Relaxed structures: Im-3m W(110) on Ibam Ba2ZnAs2(010)

12 cells of W(110) on 2 of Ba2ZnAs2(010), with [001] along [001]; the film is strained by +3.6% and +2.7% in the plane and −2.2% along its normal. The learned potential PET-MAD placed the film on the substrate, for up to three pairs of terminations. DFT then relaxed up to 6 Å on each side of the interface, with the rest of the substrate held and the rest of the film rigid, and the same atoms of each slab alone.

The interface (As32Ba32W72Zn16), relaxed in r2SCAN+rVV10:
152
Lattice="6.543 0 0 0 13.7614 0 0 0 50.4" pbc="T T F"
Ba 3.272 1.462 6.634
Ba 6.541 5.43 6.631
Ba 3.272 8.343 6.634
Ba 6.541 12.31 6.631
As 0 2.061 7.083
As 3.267 4.833 7.082
As 0 8.942 7.083
As 3.267 11.714 7.082
Zn 1.639 3.448 8.528
Zn 4.907 3.45 8.529
Zn 1.639 10.329 8.528
Zn 4.907 10.33 8.529
As 3.272 2.05 9.914
As 0 4.838 9.915
As 3.272 8.931 9.914
As 0 11.719 9.915
Ba 0 1.338 10.371
Ba 3.27 5.554 10.372
Ba 0 8.219 10.371
Ba 3.27 12.435 10.372
Ba 3.272 2.097 13.317
Ba 0 4.784 13.317
Ba 3.272 8.978 13.317
Ba 0 11.664 13.317
As 0 1.385 13.74
As 3.272 5.495 13.74
As 0 8.266 13.74
As 3.272 12.376 13.74
Zn 1.636 0 15.186
Zn 4.907 0 15.186
Zn 1.636 6.881 15.186
Zn 4.907 6.881 15.186
As 3.272 1.385 16.631
As 0 5.495 16.631
As 3.272 8.266 16.631
As 0 12.376 16.631
Ba 0 2.097 17.054
Ba 3.272 4.784 17.054
Ba 0 8.978 17.054
Ba 3.272 11.664 17.054
Ba 3.272 1.343 20.035
Ba 0 5.537 20.035
Ba 3.272 8.224 20.035
Ba 0 12.418 20.035
As 0 2.055 20.458
As 3.272 4.826 20.458
As 0 8.936 20.458
As 3.272 11.706 20.458
Zn 1.636 3.44 21.904
Zn 4.907 3.44 21.904
Zn 1.636 10.321 21.904
Zn 4.907 10.321 21.904
As 3.272 2.055 23.349
As 0 4.826 23.349
As 3.272 8.936 23.349
As 0 11.706 23.349
Ba 0 1.343 23.773
Ba 3.272 5.537 23.773
Ba 0 8.224 23.773
Ba 3.272 12.418 23.773
Ba 3.272 2.005 26.692
Ba 6.542 4.843 26.73
Ba 3.271 8.918 26.729
Ba 0.001 11.756 26.694
As 0.001 1.385 27.031
As 3.272 12.376 27.031
As 3.27 5.538 27.274
As 6.542 8.223 27.275
Zn 4.909 0 28.692
Zn 1.639 13.76 28.694
Zn 1.635 6.88 28.853
Zn 4.906 6.88 28.853
Ba 0.004 2.262 30.152
Ba 3.277 11.495 30.152
Ba 3.272 4.556 30.339
Ba 0.002 9.203 30.34
As 0 5.753 30.599
As 3.272 8.004 30.603
As 3.276 1.3 30.816
As 0.006 12.458 30.817
W 0.008 4.516 32.91
W 1.645 6.88 32.884
W 4.917 6.879 32.884
W 3.28 9.244 32.911
W 0.007 0.053 32.997
W 1.672 2.283 32.985
W 4.885 2.282 32.985
W 1.614 11.477 32.985
W 4.944 11.477 32.985
W 3.279 13.706 32.996
W 3.28 4.585 33.12
W 0.008 9.174 33.12
W 1.643 -0.001 35.137
W 4.915 -0.001 35.137
W 0.008 2.304 35.123
W 3.279 2.271 35.126
W 1.625 4.593 35.118
W 4.934 4.593 35.119
W 0.008 6.849 35.07
W 3.279 6.911 35.069
W 1.663 9.166 35.119
W 4.896 9.166 35.119
W 0.008 11.489 35.126
W 3.279 11.455 35.123
W 0.007 0.001 37.301
W 1.642 2.297 37.3
W 4.916 2.297 37.3
W 0.008 4.592 37.304
W 3.279 4.594 37.294
W 1.644 6.879 37.281
W 4.915 6.88 37.281
W 0.008 9.165 37.295
W 3.279 9.167 37.304
W 1.644 11.462 37.3
W 4.914 11.462 37.3
W 3.279 13.758 37.301
W 0.008 2.292 39.484
W 3.279 2.292 39.484
W 1.644 4.586 39.484
W 4.915 4.586 39.484
W 0.008 6.879 39.484
W 3.279 6.879 39.484
W 1.644 9.173 39.484
W 4.915 9.173 39.484
W 0.008 11.466 39.484
W 3.279 11.466 39.484
W 1.644 13.76 39.484
W 4.915 13.76 39.484
W 1.646 2.289 41.669
W 4.917 2.289 41.669
W 0.01 4.583 41.669
W 3.282 4.583 41.669
W 1.646 6.876 41.669
W 4.917 6.876 41.669
W 0.01 9.17 41.669
W 3.282 9.17 41.669
W 1.646 11.463 41.669
W 4.917 11.463 41.669
W 0.01 13.757 41.669
W 3.282 13.757 41.669
W 0.015 2.286 43.759
W 3.287 2.286 43.759
W 1.651 4.579 43.759
W 4.922 4.579 43.759
W 0.015 6.873 43.759
W 3.287 6.873 43.759
W 1.651 9.166 43.759
W 4.922 9.166 43.759
W 0.015 11.46 43.759
W 3.287 11.46 43.759
W 1.651 13.754 43.759
W 4.922 13.754 43.759

The strained slab of Im-3m W(110) alone (W72), relaxed in r2SCAN+rVV10:
72
Lattice="6.543 0 0 0 13.7614 0 0 0 24" pbc="T T F"
W 1.65 2.287 6.632
W 4.923 2.284 6.633
W 0.016 4.577 6.633
W 3.286 4.577 6.632
W 1.652 6.873 6.632
W 4.922 6.873 6.632
W 0.015 9.165 6.633
W 3.286 9.164 6.633
W 1.65 11.462 6.633
W 4.924 11.46 6.633
W 0.016 13.752 6.632
W 3.286 13.753 6.632
W 0.009 2.289 8.724
W 3.281 2.288 8.724
W 1.645 4.582 8.724
W 4.917 4.582 8.724
W 0.009 6.875 8.724
W 3.28 6.875 8.724
W 1.645 9.169 8.724
W 4.916 9.169 8.725
W 0.009 11.463 8.724
W 3.28 11.463 8.724
W 1.645 13.757 8.724
W 4.916 13.756 8.724
W 1.643 2.292 10.912
W 4.914 2.292 10.912
W 0.006 4.585 10.912
W 3.278 4.585 10.912
W 1.642 6.879 10.912
W 4.914 6.878 10.912
W 0.006 9.172 10.912
W 3.278 9.172 10.912
W 1.643 11.466 10.912
W 4.914 11.465 10.913
W 0.006 13.76 10.912
W 3.279 13.759 10.912
W 0.006 2.292 13.093
W 3.277 2.292 13.093
W 1.642 4.586 13.093
W 4.913 4.586 13.093
W 0.006 6.879 13.093
W 3.277 6.879 13.093
W 1.642 9.173 13.093
W 4.913 9.173 13.093
W 0.006 11.466 13.093
W 3.277 11.466 13.093
W 1.642 13.76 13.093
W 4.913 13.76 13.093
W 1.644 2.289 15.278
W 4.915 2.289 15.278
W 0.008 4.583 15.278
W 3.28 4.583 15.278
W 1.644 6.876 15.278
W 4.915 6.876 15.278
W 0.008 9.17 15.278
W 3.28 9.17 15.278
W 1.644 11.464 15.278
W 4.915 11.464 15.278
W 0.008 13.757 15.278
W 3.28 13.757 15.278
W 0.013 2.286 17.368
W 3.285 2.286 17.368
W 1.649 4.579 17.368
W 4.92 4.579 17.368
W 0.013 6.873 17.368
W 3.285 6.873 17.368
W 1.649 9.166 17.368
W 4.92 9.166 17.368
W 0.013 11.46 17.368
W 3.285 11.46 17.368
W 1.649 13.754 17.368
W 4.92 13.754 17.368
